Relaxed surfaces of Sc6S5 (C2/m)

Miller indices refer to the conventional cell with roughly a = 6.3 Å, b = 10.9 Å, c = 6.3 Å, beta = 109.4°. A slab's termination, or an adsorbate's site, needn't be the most stable one. Unless it was free, the lattice is the bulk crystal's, which may come from another functional.

A (10-1) slab with N added as an adsorbate (1 N, 15 S and 18 Sc atoms), relaxed in RPBE with the first 22 atoms held:
34
Lattice="7.3756 0 0 0 11.0406 0 0 0 20.2482" pbc="T T F"
S 5.53 5.52 6.034
S 5.521 1.814 6.144
S 1.853 1.869 6.053
S 1.853 9.171 6.053
S 5.521 9.227 6.144
Sc 0.023 0 6.447
Sc 3.725 3.629 6.436
Sc 7.333 3.643 6.421
Sc 3.725 7.411 6.436
Sc 7.333 7.397 6.421
Sc 3.674 0 6.755
Sc 1.854 1.86 8.85
Sc 5.513 5.52 8.796
Sc 1.854 9.181 8.85
S 0 0 8.874
Sc 5.521 1.86 8.899
S 0 3.674 8.874
S 3.688 3.688 8.874
S 0 7.367 8.874
S 3.688 7.353 8.874
Sc 5.521 9.181 8.899
Sc 1.862 5.52 8.953
Sc 3.65 0.002 11.012
Sc 0.081 -0.001 11.292
Sc 3.914 3.896 11.298
Sc 7.119 3.931 11.305
N 5.541 5.522 11.295
Sc 3.926 7.132 11.297
Sc 7.128 7.122 11.306
S 1.878 1.871 11.59
S 1.88 9.171 11.59
S 5.53 1.872 11.661
S 1.84 5.521 11.702
S 5.53 9.168 11.661

A (10-1) slab (15 S and 18 Sc atoms), relaxed in RPBE with the first 22 atoms held:
33
Lattice="7.3756 0 0 0 11.0406 0 0 0 20.2482" pbc="T T F"
S 5.53 5.52 6.034
S 5.521 1.814 6.144
S 1.853 1.869 6.053
S 1.853 9.171 6.053
S 5.521 9.227 6.144
Sc 0.023 0 6.447
Sc 3.725 3.629 6.436
Sc 7.333 3.643 6.421
Sc 3.725 7.411 6.436
Sc 7.333 7.397 6.421
Sc 3.674 0 6.755
Sc 1.854 1.86 8.85
Sc 5.513 5.52 8.796
Sc 1.854 9.181 8.85
S 0 0 8.874
Sc 5.521 1.86 8.899
S 0 3.674 8.874
S 3.688 3.688 8.874
S 0 7.367 8.874
S 3.688 7.353 8.874
Sc 5.521 9.181 8.899
Sc 1.862 5.52 8.953
Sc 3.705 0 10.992
Sc 7.341 -0.001 11.3
Sc 0.044 3.641 11.326
Sc 3.645 3.628 11.311
Sc 0.043 7.399 11.326
Sc 3.644 7.413 11.311
S 1.852 1.808 11.614
S 1.852 9.232 11.615
S 5.52 1.873 11.698
S 1.842 5.52 11.711
S 5.519 9.167 11.698

A (131) slab with N added as an adsorbate (1 N, 15 S and 18 Sc atoms), relaxed in RPBE with the first 22 atoms held:
34
Lattice="8.2409 0 0 3.3101 9.8912 0 0 0 20.1947" pbc="T T F"
S 6.575 3.316 6.035
S 1.694 4.965 6.043
S 3.312 9.865 6.022
S 3.309 1.643 6.13
S 8.202 8.245 6.083
Sc 9.026 2.456 6.389
Sc 4.13 4.051 6.418
Sc 7.471 5.753 6.394
Sc 10.633 7.483 6.4
Sc 5.805 9.129 6.423
Sc 5.774 0.818 6.722
S 0.842 2.467 8.835
Sc 6.593 3.301 8.836
Sc 1.662 4.955 8.79
S 7.419 5.769 8.847
S 10.715 7.414 8.84
Sc 11.532 9.882 8.815
Sc 3.306 1.656 8.88
S 4.123 4.124 8.855
Sc 4.935 6.584 8.905
Sc 8.245 8.237 8.858
S 5.755 9.071 8.86
Sc 5.799 0.837 10.973
N 9.887 4.941 11.249
Sc 9.145 2.733 11.254
Sc 3.746 4.249 11.279
Sc 7.801 5.621 11.275
Sc 10.605 7.147 11.259
Sc 5.733 9.102 11.294
S 8.206 0.022 11.542
S 6.625 3.319 11.586
S 4.889 6.57 11.648
S 8.245 8.208 11.63
S 3.303 1.696 11.655

A (10-1) slab (20 S and 24 Sc atoms), relaxed in r2SCAN:
44
Lattice="7.2903 0 0 0 10.9203 0 0 0 22.7542" pbc="T T F"
S 1.819 1.865 7.298
S 5.455 5.46 7.286
S 1.819 9.055 7.298
S 5.472 1.804 7.361
S 5.472 9.116 7.361
Sc 0.027 0 7.7
Sc 3.686 3.59 7.689
Sc 7.243 3.618 7.666
Sc 3.686 7.33 7.689
Sc 7.243 7.302 7.666
Sc 3.625 0 7.882
Sc 5.463 5.46 9.934
Sc 1.836 1.843 10
Sc 5.457 1.825 10.027
Sc 1.83 5.46 10.018
Sc 1.836 9.077 10
Sc 5.457 9.095 10.027
S 0.012 0 10.17
S 7.273 3.625 10.155
S 3.664 3.66 10.165
S 3.664 7.261 10.165
S 7.273 7.295 10.155
S 1.837 1.835 12.599
S 5.445 1.8 12.589
S 1.807 5.46 12.584
S 1.837 9.085 12.599
S 5.445 9.12 12.589
Sc 7.279 0 12.736
Sc 3.652 3.635 12.727
Sc 3.652 7.286 12.727
Sc 3.646 0 12.821
Sc 7.273 3.617 12.754
Sc 7.273 7.304 12.754
Sc 5.484 5.46 14.872
Sc 1.866 1.842 15.088
Sc 5.424 1.87 15.065
Sc 1.792 5.46 15.054
Sc 1.866 9.078 15.088
Sc 5.424 9.05 15.065
S 3.638 3.656 15.393
S 3.638 7.264 15.393
S 3.654 0 15.468
S 0 3.595 15.456
S 0 7.326 15.456

A (10-1) slab with S3Sc6 beyond the crystal's formula (48 S and 60 Sc atoms), relaxed in r2SCAN:
108
Lattice="10.9203 0 0 0 14.5806 0 0 0 25.3328" pbc="T T F"
S 1.816 1.764 7.333
S 5.466 1.825 7.282
S 1.859 5.467 7.291
S 9.071 5.466 7.304
S 5.446 9.138 7.277
S 1.793 9.162 7.331
S 9.107 12.748 7.318
S 9.121 1.813 7.389
S 9.098 9.106 7.374
Sc 3.6 7.357 7.641
Sc 3.665 0.004 7.666
Sc 7.314 0.021 7.661
Sc 3.58 3.581 7.677
Sc 7.338 3.607 7.694
Sc 0.002 7.279 7.69
Sc 7.29 7.321 7.659
Sc 3.598 10.945 7.69
Sc 7.329 10.914 7.684
Sc 10.897 14.571 7.723
Sc 0.011 3.647 7.886
Sc 10.874 10.911 7.93
Sc 5.459 1.825 9.934
Sc 5.448 9.126 9.931
Sc 1.833 1.807 10.019
Sc 9.107 1.826 10.049
Sc 1.853 5.46 10.007
Sc 5.459 5.461 10.003
Sc 9.066 5.466 10.017
Sc 1.828 9.124 10.016
Sc 9.099 9.117 10.041
Sc 1.864 12.77 10.011
Sc 5.437 12.753 9.958
Sc 9.078 12.753 10.027
S 3.65 0.026 10.143
S 7.293 0.012 10.141
S 3.649 3.629 10.143
S 0.001 7.275 10.146
S 3.628 7.302 10.117
S 7.282 7.308 10.133
S 7.272 3.626 10.158
S 3.646 10.919 10.151
S 7.265 10.921 10.151
S -0.001 14.571 10.169
Sc 0 7.285 12.635
S 1.806 1.829 12.661
S 9.116 1.828 12.679
Sc 0 3.657 12.698
Sc 3.614 3.662 12.661
Sc 7.307 3.659 12.676
S 1.824 5.471 12.663
S 5.46 5.471 12.666
S 9.097 5.472 12.67
Sc 3.613 7.283 12.657
Sc 7.307 7.281 12.672
S 1.805 9.115 12.654
S 9.115 9.113 12.672
Sc -0.001 10.945 12.682
Sc 3.611 10.952 12.654
Sc 7.312 10.952 12.666
S 1.827 12.761 12.652
S 5.46 12.761 12.666
S 9.094 12.762 12.681
Sc 0.001 14.578 12.651
Sc 3.609 14.57 12.667
Sc 7.31 14.571 12.679
S 3.655 0.021 15.181
S 7.275 0.023 15.182
S 3.638 3.634 15.2
S 7.292 3.64 15.216
S 10.919 3.667 15.187
S 3.648 7.316 15.175
S 7.271 7.314 15.19
S 3.627 10.93 15.192
S 7.27 10.916 15.19
S 0.001 10.951 15.163
Sc 1.821 1.825 15.292
Sc 9.092 1.819 15.317
Sc 1.854 5.476 15.316
Sc 5.461 5.481 15.33
Sc 9.067 5.483 15.326
Sc 1.813 9.116 15.284
Sc 9.088 9.135 15.314
Sc 1.843 12.769 15.306
Sc 9.057 12.753 15.322
Sc 5.472 1.817 15.402
Sc 5.461 9.117 15.399
Sc 5.483 12.769 15.374
Sc 0.046 0.031 17.403
Sc 10.91 7.295 17.447
Sc 3.591 0.028 17.649
Sc 10.918 3.663 17.643
Sc 3.582 7.335 17.638
Sc 0.023 10.951 17.61
Sc 7.323 14.578 17.643
Sc 3.631 3.621 17.674
Sc 7.32 3.585 17.692
Sc 7.341 7.362 17.655
Sc 3.607 10.921 17.672
Sc 7.255 10.938 17.667
S 1.799 9.129 17.944
S 1.822 1.836 17.959
S 9.127 1.78 18.002
S 1.849 5.476 18.029
S 9.062 5.475 18.042
S 9.104 9.178 18
S 1.814 12.775 18.014
S 5.474 1.804 18.056
S 5.454 9.117 18.051

A (10-1) slab with SSc6 beyond the crystal's formula (46 S and 60 Sc atoms), relaxed in r2SCAN:
106
Lattice="10.9203 0 0 0 14.5806 0 0 0 25.3328" pbc="T T F"
S 5.469 1.823 7.322
S 1.865 5.476 7.298
S 9.072 5.473 7.315
S 5.47 9.151 7.33
S 1.815 1.767 7.376
S 9.12 1.802 7.407
S 9.117 9.106 7.402
S 1.812 9.195 7.38
S 9.109 12.736 7.368
Sc 3.663 0.016 7.729
Sc 3.576 3.584 7.693
Sc 7.348 3.607 7.702
Sc 0.011 7.29 7.703
Sc 3.61 7.374 7.65
Sc 7.301 7.36 7.683
Sc 3.669 10.962 7.724
Sc 7.307 14.556 7.701
Sc 10.899 14.566 7.756
Sc 0.015 3.652 7.907
Sc 7.357 10.901 7.973
Sc 10.843 10.914 8.016
Sc 5.478 1.828 9.976
Sc 1.849 5.473 10.011
Sc 5.474 5.479 10.021
Sc 9.061 5.49 10.019
Sc 1.857 9.128 10.049
Sc 5.482 9.137 10.004
Sc 5.438 12.789 10.028
Sc 9.084 12.766 10.048
Sc 1.836 1.807 10.066
Sc 9.096 1.817 10.064
S 3.648 7.318 10.118
S 7.28 7.303 10.143
Sc 9.078 9.104 10.059
Sc 1.887 12.778 10.058
S 3.654 0.035 10.216
S 7.296 0.022 10.162
S 3.659 3.638 10.153
S 7.28 3.635 10.161
S 10.919 7.296 10.157
S 3.671 10.93 10.165
S 10.917 14.566 10.204
Sc 10.907 7.291 12.645
S 9.102 9.127 12.646
Sc 7.271 10.933 12.597
Sc 10.919 10.944 12.636
Sc 3.649 0.009 12.735
S 1.818 1.815 12.687
S 9.116 1.828 12.674
Sc 3.618 3.642 12.676
Sc 0.013 3.652 12.687
Sc 7.303 3.655 12.674
S 1.826 5.475 12.662
S 5.46 5.471 12.666
S 9.094 5.467 12.671
Sc 3.617 7.288 12.659
Sc 7.303 7.301 12.657
S 1.804 9.114 12.659
Sc 3.627 10.954 12.655
S 1.842 12.772 12.673
S 5.46 12.761 12.666
S 9.078 12.751 12.66
Sc 0.002 14.579 12.697
Sc 7.293 14.569 12.677
S 7.266 10.908 15.117
S 0.004 10.957 15.129
S 7.249 0.012 15.167
S 0.001 3.646 15.175
S 3.641 3.639 15.19
S 7.272 3.624 15.215
S 3.64 7.307 15.172
S 7.261 7.304 15.18
S 3.624 10.921 15.171
Sc 1.843 1.839 15.274
Sc 5.439 1.805 15.329
Sc 9.063 1.814 15.284
Sc 1.86 5.452 15.314
Sc 5.446 5.463 15.312
Sc 9.071 5.47 15.322
Sc 1.825 9.126 15.269
Sc 9.084 9.135 15.267
Sc 5.482 12.733 15.304
Sc 9.034 12.745 15.275
Sc 1.836 12.757 15.284
Sc 5.443 9.114 15.357
Sc 0.077 0.028 17.317
Sc 3.563 0.041 17.359
Sc 10.905 7.291 17.426
Sc 10.909 3.653 17.63
Sc 3.572 7.335 17.631
Sc 7.344 7.358 17.64
Sc 7.258 10.927 17.603
Sc 0.021 10.957 17.577
Sc 3.613 10.967 17.632
Sc 7.251 14.561 17.609
Sc 3.62 3.582 17.65
Sc 7.31 3.568 17.683
S 1.803 1.836 17.931
S 1.8 9.14 17.925
S 9.109 1.748 17.952
S 5.45 1.792 18.003
S 1.848 5.469 18.018
S 9.055 5.466 18.035
S 5.452 9.119 18.01
S 9.105 9.175 17.957
S 1.811 12.787 17.965

A (10-1) slab with S5Sc4 beyond the crystal's formula (50 S and 58 Sc atoms), relaxed in r2SCAN:
108
Lattice="10.9203 0 0 0 14.5806 0 0 0 25.3328" pbc="T T F"
S 5.414 1.917 7.313
S 1.852 5.497 7.301
S 9.064 5.475 7.318
S 5.474 9.131 7.29
S 1.88 12.763 7.332
S 1.808 1.828 7.398
S 9.204 1.875 7.409
S 1.825 9.111 7.404
S 9.127 9.102 7.394
S 9.153 12.694 7.378
Sc 3.644 0.072 7.649
Sc 7.362 3.563 7.659
Sc 3.567 3.651 7.702
Sc 0.007 7.267 7.724
Sc 3.633 7.332 7.671
Sc 7.299 7.327 7.66
Sc 3.618 10.915 7.72
Sc 7.374 10.909 7.68
Sc 10.908 14.544 7.695
Sc 0.015 3.689 7.923
Sc 0.035 10.933 7.929
Sc 5.478 1.836 9.926
Sc 9.074 1.799 10.023
Sc 1.863 5.467 10.024
Sc 5.469 5.457 10.038
Sc 9.065 5.469 10.024
Sc 5.476 9.117 9.956
Sc 1.871 12.767 10.039
Sc 9.093 12.755 10.015
S 7.282 14.562 10.032
S 3.658 0.015 10.118
Sc 1.86 1.824 10.055
S 7.281 3.627 10.115
S 7.285 7.299 10.13
Sc 1.837 9.117 10.083
Sc 9.086 9.098 10.064
S 7.285 10.926 10.137
Sc 5.463 12.739 10.073
S 0.01 14.577 10.141
S 3.662 3.635 10.157
S 0.007 7.282 10.178
S 3.643 7.308 10.151
S 3.658 10.913 10.178
S 9.113 1.819 12.639
Sc 7.313 3.649 12.632
Sc 7.302 14.578 12.64
Sc 10.911 14.571 12.637
S 1.798 1.821 12.66
Sc 3.611 3.65 12.666
Sc 10.916 3.659 12.66
S 1.829 5.47 12.67
S 5.46 5.471 12.666
S 9.091 5.472 12.663
Sc 0.004 7.283 12.673
Sc 3.607 7.293 12.7
Sc 7.309 7.292 12.667
S 1.807 9.123 12.694
S 9.122 9.121 12.672
Sc 3.618 10.945 12.692
Sc 0.009 10.952 12.696
Sc 7.31 10.957 12.66
S 1.83 12.758 12.679
S 5.46 12.761 12.666
S 9.09 12.765 12.654
Sc 3.61 14.566 12.673
S 3.635 0.016 15.196
S 7.263 0.029 15.155
S 3.635 3.643 15.203
S 7.278 3.634 15.181
S 10.914 3.66 15.155
S 3.64 7.316 15.218
S 7.258 7.308 15.176
S 7.262 10.927 15.215
S 10.91 10.946 15.192
Sc 1.834 1.845 15.269
Sc 9.083 1.825 15.25
Sc 1.855 5.473 15.309
Sc 5.451 5.485 15.295
Sc 9.057 5.475 15.308
Sc 1.846 9.143 15.31
Sc 9.061 9.118 15.277
S 3.639 10.961 15.301
Sc 1.827 12.768 15.318
Sc 5.457 12.784 15.26
Sc 9.049 12.756 15.294
Sc 5.445 1.825 15.377
Sc 5.442 9.106 15.407
Sc 10.886 0.01 17.404
Sc 10.906 7.253 17.41
Sc 7.302 0.027 17.612
Sc 10.914 3.675 17.608
Sc 7.354 7.291 17.63
Sc 0.012 10.979 17.638
Sc 3.546 0.033 17.653
Sc 3.621 3.615 17.672
Sc 7.288 3.611 17.661
Sc 3.558 7.379 17.674
Sc 7.276 10.871 17.683
S 1.793 1.84 17.938
S 9.095 1.831 17.929
S 1.716 9.067 17.924
S 9.113 9.114 17.935
S 5.447 1.812 18.043
S 9.068 5.445 18.032
S 1.857 5.468 18.015
S 5.506 9.025 18.02
S 1.767 12.829 17.955
S 9.041 12.759 18.001
